Relaxed structures from a DFT study of these cases:
- an O vacancy with added F near the interface of amorphous HfO2 on amorphous In3GaZn2O8
- an O vacancy near the interface of amorphous HfO2 on amorphous In3GaZn2O8

They can include metastable forms and reference structures, such as a clean host or a free molecule. Learned potentials proposed many of the starting structures, and made any amorphous part.

A periodic cell (Ga10Hf40In30O159Zn20, charge +1, net moment 1 μB), relaxed in r2SCAN:
259
Lattice="11 0 0 0 11 0 0 0 26.6804" pbc="T T T"
O 4.377 5.708 0.336
In 1.748 9.241 0.3
O 5.102 10.959 0.5
Ga 0.843 4.065 0.744
O 3.5 8.232 0.727
O 10.51 5.366 0.893
In 9.627 1.813 0.95
Zn 5.081 1.833 1.075
O 0.435 7.745 1.12
O 7.003 5.265 1.421
Zn 6.918 7.362 1.437
O 7.445 9.638 1.482
O 8.869 7.317 1.562
In 9.64 9.363 1.808
O 0.568 2.596 1.893
O 0.723 10.17 1.929
O 1.947 5.013 2.003
In 4.866 9.478 1.975
In 1.851 0.936 2.074
In 3.676 6.465 2.117
Zn 7.25 0.367 2.343
In 8.887 5.244 2.322
O 3.566 2.141 2.389
Ga 0.755 6.435 2.417
O 9.261 0.381 2.474
O 6.406 2.22 2.519
Zn 5.939 4.082 2.478
O 9.13 3.177 2.733
O 5.402 7.576 2.761
O 3.146 10.384 2.959
Zn 3.03 3.757 3.324
O 2.144 7.301 3.312
O 4.597 4.984 3.482
O 5.803 10.655 3.556
O 10.529 5.862 3.662
Zn 4.308 0.869 3.78
In 1.585 9.209 3.775
Zn 7.77 2.404 3.944
O 10.3 9.047 3.899
In 10.974 3.407 3.951
O 0.716 1.278 4.208
O 7.895 5.604 4.213
In 9.991 0.098 4.515
In 5.78 6.552 4.659
In 9.262 7.344 4.684
O 8.036 0.651 4.915
O 1.855 3.822 4.852
O 7.296 8.049 4.914
In 6.659 9.901 5.34
O 3.544 1.38 5.421
O 7.048 3.067 5.634
O 9.786 3.659 5.63
Ga 8.077 4.631 5.827
O 3.884 6.869 5.752
O 1.901 9.15 5.839
In 1.573 1.398 6.168
In 2.61 5.241 6.201
O 6.308 5.449 6.342
O 4.766 9.695 6.389
O 10.762 0.087 6.504
O 9.899 7.977 6.558
Ga 3.423 8.412 6.619
Ga 4.259 0.428 6.827
Zn 5.477 3.56 6.805
In 7.637 1.416 6.902
Zn 0.332 9.2 6.964
O 7.503 10.35 7.206
O 5.579 1.554 7.398
O 8.793 5.347 7.425
O 0.998 5.575 7.429
O 3.786 4.141 7.471
In 10.553 4.024 7.64
O 2.729 0.425 7.829
O 0.85 2.345 7.924
Ga 9.111 7.1 7.921
O 9.081 2.31 8.044
Zn 6.45 6.03 8.134
O 2.98 8.095 8.445
In 10.344 0.581 8.527
O 7.515 7.586 8.748
O 6.347 4.04 8.753
O 0.54 9.743 8.882
Zn 1.369 6.68 8.97
In 7.022 9.7 9.086
Zn 2.137 2.077 9.342
O 10.359 7.015 9.283
Zn 5.407 1.326 9.383
In 2.655 9.993 9.408
In 4.35 4.458 9.484
O 4.912 10.403 9.611
O 7.273 1.154 9.714
In 8.028 3.291 9.665
O 5.313 6.408 9.738
O 9.074 10.003 9.72
O 10.008 4.249 9.798
O 4.008 2.471 9.92
O 2.673 5.613 10.164
Ga 10.515 8.769 10.255
O 10.399 1.224 10.483
In 3.694 7.396 10.58
O 2.3 0.544 10.72
Ga 9.73 5.906 10.779
O 1.276 7.832 10.751
In 6.94 7.105 11.033
O 7.909 5.266 11.095
In 8.535 0.501 11.235
O 1.638 3.025 11.168
O 6.603 9.146 11.17
O 9.114 7.644 11.342
In 10.595 3.043 11.568
O 3.453 9.17 11.596
Ga 5.082 10.16 11.571
Zn 0.738 0.375 11.78
O 8.474 2.666 11.761
In 3.548 1.954 11.945
In 2.051 4.851 12.041
O 10.815 9.676 12.033
O 4.042 4.066 12.184
O 10.77 5.217 12.214
O 5.437 0.925 12.256
O 5.159 6.836 12.451
Zn 7.652 4.089 12.613
In 1.394 8.385 12.763
O 10.823 1.497 13.099
In 9.113 8.77 13.108
O 8.128 10.714 13.092
Ga 4.883 5.221 13.287
O 2.204 6.479 13.45
O 2.595 1.004 13.568
O 5.146 9.894 13.663
O 1.234 3.928 13.944
O 6.431 4.402 13.907
O 10.688 7.613 13.926
O 7.574 7.671 13.912
Zn 5.718 8.07 13.892
Hf 6.327 0.442 14.217
Hf 0.158 5.707 14.28
Zn 3.344 10.388 14.342
Zn 9.719 0.689 14.562
Hf 1.161 2.047 14.645
O 2.227 8.788 14.713
O 4.195 5.302 15.031
O 5.194 1.97 15.097
O 9.406 5.268 15.163
O 8.036 0.521 15.41
Zn 7.939 6.617 15.419
Hf 3.065 7.008 15.418
O 0.422 10.962 15.378
O 10.344 2.441 15.509
O 4.856 7.973 15.66
Hf 5.705 3.938 15.832
O 1.298 6.049 15.976
O 2.414 2.355 16.218
O 5.812 10.762 16.16
O 3.074 10.722 16.3
O 7.411 2.872 16.423
Hf 9.252 3.738 16.522
O 6.709 5.529 16.484
Hf 1.31 9.789 16.648
Hf 4.302 1.195 16.852
O 7.669 7.942 16.983
Hf 5.812 8.929 17.176
Hf 7.761 0.929 17.329
O 4.529 3.442 17.377
O 2.564 7.828 17.365
O 10.78 8.221 17.366
O 0.161 4.169 17.555
O 9.47 10.723 17.676
Hf 2.05 3.329 17.901
Hf 0.878 6.567 17.922
O 8.752 4.863 18.117
O 9.241 2.164 18.194
O 5.915 1.291 18.297
Hf 9.032 8.815 18.325
Hf 7.08 6.057 18.404
O 5.359 7.421 18.475
O 4.512 9.911 18.514
O 7.219 10.039 18.487
O 1.261 10.703 18.459
O 3.339 1.842 18.669
O 2.255 5.159 18.811
O 0.88 2.187 19.106
Hf 10.487 0.593 19.233
O 6.024 4.773 19.34
Hf 10.12 3.742 19.442
Hf 3.675 8.175 19.439
Hf 5.218 2.991 19.472
O 8.369 7.247 19.517
O 10.738 5.889 19.566
O 1.531 7.686 19.732
O 10.056 9.482 19.965
Hf 5.911 10.723 20.033
Hf 2.494 0.68 20.118
O 6.829 2.397 20.484
O 8.689 4.532 20.65
O 4.513 1.043 20.728
O 9.824 1.986 20.68
O 3.655 6.598 20.727
O 2.708 9.715 20.733
Hf 1.574 5.747 20.758
O 5.087 9.06 20.914
O 0.618 0.196 21.009
O 0.49 3.999 21.074
O 4.28 3.698 21.15
Hf 9.319 6.352 21.172
Hf 0.699 9.084 21.218
O 7.36 10.633 21.358
O 2.287 1.929 21.731
O 0.145 6.98 21.904
Hf 7.535 3.452 21.963
Hf 0.289 2.126 22.123
O 8.051 7.606 22.106
Hf 4.448 5.49 22.274
O 6.453 5.173 22.38
O 2.295 5.621 22.614
Hf 3.922 9.122 22.628
Hf 4.157 2.144 22.67
Hf 8.217 9.523 22.677
O 1.983 8.565 22.828
O 10.24 9.392 22.786
O 8.903 5.345 23.046
O 4.195 0.027 23.114
O 6.218 2.341 23.21
O 8.951 2.59 23.24
O 4.846 7.361 23.283
O 4.073 4.033 23.645
O 0.604 0.664 23.73
O 0.471 3.244 23.822
Hf 7.289 6.571 23.816
Hf 1.378 6.882 23.888
O 8.64 10.914 24.235
O 7.29 8.636 24.271
Hf 9.755 4.196 24.545
O 3.229 1.826 24.563
Hf 7.542 1.684 24.661
Hf 10.519 10.231 24.714
O 6.148 0.178 24.904
O 10.956 5.895 24.91
O 3.784 9.178 24.852
O 5.779 5.77 24.994
O 2.828 6.3 25.087
Hf 4.139 0.105 25.272
Hf 1.194 1.867 25.292
O 0.61 8.493 25.25
O 8.046 3.503 25.436
O 8.44 6.23 25.47
Hf 3.877 4.285 25.618
Hf 4.523 7.362 25.615
Hf 7.287 9.889 26.098
O 10.861 0.535 26.212
O 10.602 3.094 26.181
O 9.298 9.132 26.21
O 5.311 3.102 26.337
O 2.175 3.498 26.28
Zn 6.767 4.642 26.307
Hf 10.045 7.099 26.365
O 2.402 0.288 26.502
O 7.948 0.953 26.61
O 6.077 8.261 26.564

A periodic cell (Ga10Hf40In30O159Zn20, charge +2), relaxed in r2SCAN:
259
Lattice="11 0 0 0 11 0 0 0 26.6804" pbc="T T T"
O 4.375 5.726 0.349
In 1.738 9.251 0.297
O 5.093 10.982 0.519
Ga 0.842 4.075 0.75
O 3.486 8.248 0.742
O 10.516 5.385 0.916
In 9.628 1.825 0.954
Zn 5.072 1.854 1.077
O 0.417 7.773 1.137
O 7.002 5.282 1.431
Zn 6.913 7.378 1.445
O 7.441 9.647 1.493
O 8.862 7.33 1.592
In 9.634 9.38 1.809
O 0.575 2.609 1.912
O 0.718 10.191 1.94
In 1.865 0.946 2.036
O 1.944 5.028 2.008
In 4.863 9.489 1.976
In 3.665 6.485 2.122
Zn 7.234 0.397 2.3
In 8.883 5.254 2.331
O 3.565 2.154 2.401
Ga 0.743 6.445 2.417
O 9.251 0.398 2.482
O 6.403 2.245 2.523
Zn 5.922 4.101 2.466
O 9.132 3.189 2.75
O 5.392 7.592 2.777
O 3.14 10.398 2.965
Zn 3.022 3.775 3.315
O 2.13 7.31 3.321
O 4.593 4.999 3.488
O 5.799 10.681 3.553
O 10.521 5.883 3.673
Zn 4.291 0.876 3.79
In 1.576 9.221 3.76
Zn 7.759 2.411 3.946
O 10.291 9.07 3.909
In 10.976 3.412 3.956
O 0.699 1.291 4.232
O 7.895 5.62 4.225
In 9.976 0.117 4.514
In 5.774 6.563 4.663
In 9.251 7.359 4.673
O 1.852 3.854 4.843
O 8.027 0.664 4.927
O 7.289 8.066 4.915
In 6.648 9.918 5.328
O 3.526 1.381 5.433
O 7.048 3.077 5.643
O 9.787 3.665 5.633
Ga 8.076 4.638 5.83
O 3.871 6.882 5.753
O 1.884 9.173 5.827
In 1.559 1.363 6.181
In 2.607 5.249 6.204
O 6.303 5.462 6.343
O 4.753 9.704 6.374
O 10.735 0.081 6.509
O 9.892 7.969 6.552
Ga 3.405 8.429 6.611
Ga 4.25 0.431 6.838
Zn 5.475 3.57 6.811
In 7.626 1.422 6.912
Zn 0.317 9.197 6.961
O 7.48 10.356 7.2
O 5.568 1.563 7.396
O 8.789 5.345 7.429
O 0.997 5.575 7.434
O 3.788 4.162 7.476
In 10.551 4.025 7.641
O 2.716 0.407 7.832
O 0.843 2.341 7.918
Ga 9.104 7.098 7.919
O 9.078 2.313 8.041
Zn 6.437 6.036 8.137
O 2.965 8.101 8.431
In 10.332 0.582 8.533
O 7.509 7.589 8.74
O 6.34 4.043 8.755
O 0.526 9.745 8.875
Zn 1.367 6.689 8.972
In 7.011 9.699 9.08
Zn 2.121 2.076 9.346
O 10.354 7.021 9.278
Zn 5.404 1.335 9.389
In 2.643 9.982 9.423
In 4.343 4.461 9.497
O 4.915 10.412 9.594
O 7.272 1.168 9.704
In 8.027 3.301 9.663
O 5.306 6.411 9.74
O 9.061 10.013 9.71
O 10.003 4.253 9.792
O 3.995 2.472 9.911
O 2.665 5.62 10.166
Ga 10.502 8.775 10.252
O 10.39 1.23 10.482
In 3.692 7.388 10.602
O 2.284 0.548 10.715
O 1.273 7.85 10.744
Ga 9.723 5.911 10.775
In 6.934 7.107 11.044
O 7.902 5.271 11.087
In 8.527 0.512 11.233
O 1.628 3.031 11.16
O 6.593 9.146 11.155
O 9.106 7.652 11.333
In 10.587 3.048 11.576
O 3.451 9.183 11.561
Ga 5.08 10.168 11.562
Zn 0.73 0.382 11.79
O 8.465 2.676 11.753
In 3.538 1.96 11.942
In 2.039 4.852 12.045
O 10.8 9.682 12.024
O 5.426 0.933 12.24
O 4.038 4.077 12.164
O 10.759 5.221 12.207
O 5.141 6.845 12.443
Zn 7.642 4.095 12.612
In 1.367 8.383 12.765
O 10.805 1.501 13.1
In 9.097 8.776 13.105
O 8.109 10.715 13.08
Ga 4.87 5.227 13.283
O 2.192 6.483 13.438
O 2.578 1.008 13.556
O 5.132 9.902 13.646
O 1.215 3.929 13.935
O 6.42 4.415 13.9
O 10.668 7.614 13.919
O 7.557 7.661 13.889
Zn 5.705 8.08 13.895
Hf 6.313 0.448 14.22
Hf 0.143 5.707 14.284
Zn 3.332 10.397 14.344
Zn 9.709 0.697 14.576
Hf 1.149 2.047 14.652
O 2.219 8.793 14.694
O 4.182 5.31 15.023
O 5.18 1.977 15.089
O 9.39 5.274 15.162
O 8.023 0.514 15.407
Zn 7.923 6.628 15.418
Hf 3.052 7.019 15.415
O 0.415 10.971 15.375
O 10.332 2.45 15.511
O 4.843 7.982 15.656
Hf 5.695 3.945 15.83
O 1.285 6.057 15.971
O 2.403 2.367 16.217
O 5.792 10.768 16.152
O 3.059 10.732 16.297
O 7.401 2.873 16.412
Hf 9.237 3.746 16.526
O 6.699 5.534 16.484
Hf 1.298 9.796 16.657
Hf 4.289 1.205 16.852
O 7.656 7.951 16.979
Hf 5.798 8.937 17.178
Hf 7.75 0.936 17.329
O 4.525 3.447 17.374
O 2.544 7.844 17.354
O 10.766 8.228 17.366
O 0.145 4.181 17.557
O 9.459 10.731 17.678
Hf 2.033 3.339 17.904
Hf 0.865 6.576 17.923
O 8.734 4.866 18.124
O 9.226 2.172 18.196
O 5.905 1.298 18.295
Hf 9.018 8.822 18.327
Hf 7.064 6.063 18.406
O 5.343 7.427 18.473
O 4.5 9.919 18.516
O 7.205 10.046 18.485
O 1.248 10.712 18.462
O 3.326 1.853 18.67
O 2.243 5.167 18.812
O 0.864 2.197 19.11
Hf 10.472 0.602 19.238
O 6.013 4.779 19.347
Hf 10.104 3.752 19.447
Hf 3.666 8.184 19.446
Hf 5.206 2.997 19.473
O 8.353 7.255 19.518
O 10.726 5.899 19.57
O 1.522 7.695 19.731
O 10.045 9.488 19.967
Hf 5.9 10.732 20.036
Hf 2.482 0.69 20.121
O 6.814 2.398 20.49
O 4.499 1.05 20.731
O 9.809 1.997 20.685
O 8.681 4.542 20.664
O 3.643 6.605 20.733
O 2.694 9.725 20.739
Hf 1.562 5.758 20.761
O 5.072 9.068 20.917
O 0.604 0.207 21.012
O 0.48 4.007 21.078
O 4.275 3.705 21.159
Hf 9.306 6.367 21.174
Hf 0.687 9.093 21.221
O 7.347 10.64 21.363
O 2.277 1.937 21.737
O 0.134 6.992 21.908
Hf 7.519 3.457 21.965
Hf 0.28 2.137 22.122
O 8.037 7.619 22.114
Hf 4.437 5.497 22.278
O 6.444 5.182 22.39
O 2.284 5.63 22.621
Hf 3.909 9.134 22.632
Hf 4.146 2.152 22.674
Hf 8.202 9.535 22.686
O 1.969 8.576 22.837
O 10.224 9.407 22.794
O 4.194 0.035 23.124
O 8.897 5.365 23.061
O 6.208 2.35 23.225
O 8.934 2.604 23.251
O 4.829 7.374 23.294
O 0.595 0.674 23.736
O 4.062 4.042 23.654
O 0.457 3.253 23.83
Hf 7.282 6.58 23.821
Hf 1.369 6.89 23.891
O 7.28 8.644 24.287
O 8.626 10.924 24.255
Hf 9.744 4.208 24.549
O 3.216 1.83 24.571
Hf 7.531 1.7 24.673
Hf 10.51 10.245 24.716
O 6.139 0.191 24.923
O 10.947 5.908 24.924
O 3.764 9.192 24.867
O 5.77 5.786 25.003
O 2.818 6.312 25.101
Hf 4.133 0.116 25.279
Hf 1.186 1.885 25.289
O 0.598 8.505 25.26
O 8.048 3.51 25.46
O 8.427 6.243 25.491
Hf 3.872 4.305 25.626
Hf 4.513 7.377 25.617
Hf 7.283 9.896 26.102
O 10.857 0.551 26.22
O 10.601 3.114 26.199
O 9.293 9.143 26.226
O 5.308 3.124 26.349
O 2.176 3.504 26.294
Zn 6.768 4.666 26.31
Hf 10.037 7.11 26.373
O 2.398 0.302 26.527
O 7.936 0.964 26.637
O 6.058 8.283 26.586

A periodic cell (Ga10Hf40In30O159Zn20, charge +2), relaxed in HSE06:
259
Lattice="11 0 0 0 11 0 0 0 26.6804" pbc="T T T"
O 4.382 5.765 0.343
In 1.74 9.237 0.294
O 5.085 10.997 0.531
O 3.5 8.272 0.732
Ga 0.845 4.064 0.754
O 10.524 5.381 0.917
In 9.654 1.811 0.955
Zn 5.086 1.86 1.099
O 0.43 7.769 1.124
O 7.045 5.293 1.426
Zn 6.923 7.384 1.438
O 7.465 9.66 1.48
O 8.879 7.345 1.575
In 9.643 9.387 1.804
O 0.609 2.581 1.909
O 0.726 10.19 1.932
In 1.903 0.929 1.966
O 1.957 5.046 1.975
In 4.861 9.503 1.974
In 3.68 6.507 2.113
Zn 7.239 0.39 2.319
In 8.91 5.262 2.342
O 3.571 2.141 2.419
Zn 5.947 4.115 2.438
Ga 0.755 6.446 2.407
O 9.263 0.402 2.482
O 6.446 2.26 2.516
O 9.182 3.202 2.762
O 5.397 7.612 2.772
O 3.129 10.393 2.953
Zn 3.034 3.798 3.275
O 2.142 7.331 3.285
O 4.616 5.019 3.454
O 5.786 10.683 3.56
O 10.518 5.942 3.659
In 1.573 9.221 3.747
Zn 4.25 0.854 3.817
Zn 7.787 2.42 3.945
O 10.29 9.085 3.905
In 0.001 3.376 3.979
O 7.915 5.627 4.229
O 0.666 1.301 4.297
In 9.969 0.111 4.517
In 5.777 6.563 4.656
In 9.249 7.375 4.665
O 1.859 3.936 4.78
O 8.028 0.651 4.923
O 7.287 8.07 4.898
In 6.636 9.909 5.324
O 3.484 1.334 5.466
O 7.082 3.076 5.649
O 9.814 3.689 5.638
O 3.861 6.874 5.745
Ga 8.098 4.642 5.828
O 1.877 9.172 5.811
In 1.536 1.247 6.226
In 2.604 5.241 6.202
O 6.319 5.466 6.325
O 4.747 9.694 6.362
O 10.704 0.033 6.527
O 9.897 7.922 6.549
Ga 3.397 8.422 6.601
Zn 5.501 3.573 6.81
Ga 4.254 0.411 6.861
In 7.625 1.41 6.9
Zn 0.311 9.165 6.964
O 7.45 10.355 7.195
O 5.572 1.558 7.38
O 8.791 5.315 7.446
O 3.813 4.184 7.458
O 1.017 5.524 7.461
In 10.561 3.99 7.644
O 2.726 0.356 7.859
O 0.842 2.295 7.918
Ga 9.123 7.061 7.926
O 9.08 2.276 8.031
Zn 6.454 6.014 8.13
O 2.96 8.09 8.42
In 10.315 0.549 8.546
O 7.524 7.572 8.73
O 6.35 4.03 8.764
O 0.519 9.723 8.883
Zn 1.386 6.666 8.985
In 7.022 9.676 9.07
O 10.368 6.999 9.288
Zn 5.414 1.333 9.381
Zn 2.119 2.039 9.358
In 2.64 9.94 9.446
In 4.342 4.449 9.47
O 4.957 10.407 9.574
O 7.283 1.187 9.721
In 8.039 3.28 9.652
O 5.307 6.39 9.73
O 9.054 10.006 9.711
O 9.999 4.226 9.788
O 3.998 2.473 9.911
O 2.687 5.603 10.194
Ga 10.503 8.759 10.256
O 10.388 1.206 10.486
In 3.714 7.352 10.626
O 2.296 0.518 10.722
Ga 9.731 5.888 10.776
O 1.29 7.851 10.752
In 6.938 7.083 11.009
O 7.912 5.269 11.085
O 6.597 9.106 11.134
In 8.524 0.512 11.232
O 1.623 3.008 11.159
O 9.112 7.634 11.323
O 3.494 9.162 11.514
Ga 5.105 10.153 11.536
In 10.592 3.024 11.568
O 8.482 2.673 11.748
Zn 0.73 0.363 11.791
In 3.548 1.936 11.934
O 10.801 9.657 12.027
In 2.046 4.811 12.055
O 5.426 0.908 12.229
O 4.023 4.038 12.199
O 10.768 5.192 12.2
O 5.157 6.806 12.439
Zn 7.66 4.095 12.606
In 1.334 8.337 12.772
O 10.82 1.493 13.102
In 9.088 8.754 13.085
O 8.105 10.691 13.055
Ga 4.874 5.196 13.288
O 2.188 6.455 13.435
O 2.596 1.001 13.55
O 5.146 9.887 13.64
O 1.222 3.912 13.936
O 6.42 4.375 13.89
O 10.653 7.583 13.905
O 7.572 7.673 13.921
Zn 5.716 8.061 13.882
Hf 6.326 0.426 14.211
Hf 0.155 5.68 14.28
Zn 3.341 10.379 14.333
Zn 9.734 0.696 14.594
Hf 1.169 2.025 14.649
O 2.223 8.775 14.666
O 4.2 5.304 15.026
O 5.201 1.955 15.091
O 9.408 5.247 15.165
O 8.035 0.501 15.39
Zn 7.956 6.616 15.428
Hf 3.057 7.007 15.406
O 0.443 10.964 15.381
O 10.357 2.442 15.513
O 4.844 7.972 15.649
Hf 5.717 3.928 15.826
O 1.29 6.049 15.968
O 2.417 2.353 16.22
O 5.821 10.759 16.16
O 3.083 10.716 16.29
O 7.417 2.852 16.413
Hf 9.254 3.722 16.535
O 6.722 5.512 16.48
Hf 1.327 9.787 16.661
Hf 4.306 1.2 16.85
O 7.663 7.929 16.996
Hf 5.804 8.919 17.173
Hf 7.753 0.914 17.316
O 2.54 7.842 17.333
O 4.549 3.416 17.366
O 10.773 8.221 17.371
O 0.156 4.163 17.562
O 9.455 10.72 17.683
Hf 2.04 3.325 17.902
Hf 0.878 6.573 17.919
O 8.752 4.852 18.124
O 9.242 2.156 18.19
O 5.918 1.282 18.304
Hf 9.027 8.813 18.332
Hf 7.08 6.049 18.401
O 5.354 7.413 18.469
O 4.514 9.895 18.516
O 7.208 10.028 18.48
O 1.258 10.707 18.456
O 3.341 1.85 18.672
O 2.249 5.157 18.802
O 0.882 2.183 19.111
Hf 10.484 0.595 19.232
O 6.022 4.765 19.328
Hf 10.117 3.74 19.448
Hf 5.222 2.985 19.477
O 8.368 7.24 19.52
Hf 3.691 8.167 19.46
O 10.744 5.891 19.569
O 1.547 7.681 19.725
O 10.062 9.484 19.963
Hf 5.902 10.713 20.026
Hf 2.492 0.687 20.118
O 6.822 2.404 20.501
O 4.509 1.037 20.727
O 9.832 1.988 20.678
O 8.696 4.533 20.663
O 3.652 6.58 20.733
O 2.701 9.719 20.737
Hf 1.577 5.75 20.754
O 5.069 9.049 20.915
O 0.62 0.202 21.003
O 0.494 4 21.071
O 4.302 3.696 21.172
Hf 9.324 6.354 21.168
Hf 0.701 9.088 21.215
O 7.347 10.608 21.351
O 2.293 1.929 21.735
O 0.153 6.988 21.899
Hf 7.523 3.467 21.972
Hf 0.298 2.134 22.113
O 8.067 7.609 22.117
Hf 4.441 5.49 22.294
O 6.451 5.192 22.394
O 2.292 5.623 22.618
Hf 3.915 9.136 22.635
Hf 4.163 2.146 22.677
Hf 8.219 9.525 22.677
O 1.98 8.571 22.831
O 10.242 9.403 22.788
O 4.219 0.034 23.128
O 8.904 5.352 23.051
O 6.223 2.349 23.231
O 8.937 2.607 23.25
O 4.829 7.377 23.29
O 0.602 0.677 23.726
O 4.075 4.033 23.668
O 0.453 3.247 23.828
Hf 7.301 6.577 23.816
Hf 1.381 6.888 23.884
O 8.641 10.911 24.241
O 7.303 8.639 24.278
O 3.223 1.813 24.572
Hf 9.745 4.215 24.554
Hf 7.558 1.693 24.662
Hf 10.529 10.243 24.706
O 6.157 0.195 24.939
O 10.961 5.91 24.921
O 3.777 9.197 24.855
O 5.783 5.802 25.001
O 2.838 6.318 25.089
Hf 4.15 0.113 25.282
Hf 1.192 1.894 25.272
O 0.618 8.509 25.254
O 8.048 3.507 25.446
O 8.454 6.223 25.473
Hf 3.867 4.335 25.634
Hf 4.531 7.393 25.613
Hf 7.316 9.898 26.094
O 10.877 0.555 26.203
O 10.604 3.112 26.205
O 9.319 9.144 26.218
O 2.175 3.507 26.283
Zn 6.778 4.668 26.306
O 5.285 3.178 26.41
Hf 10.047 7.107 26.377
O 2.406 0.284 26.526
O 7.978 0.964 26.617
O 6.076 8.299 26.575
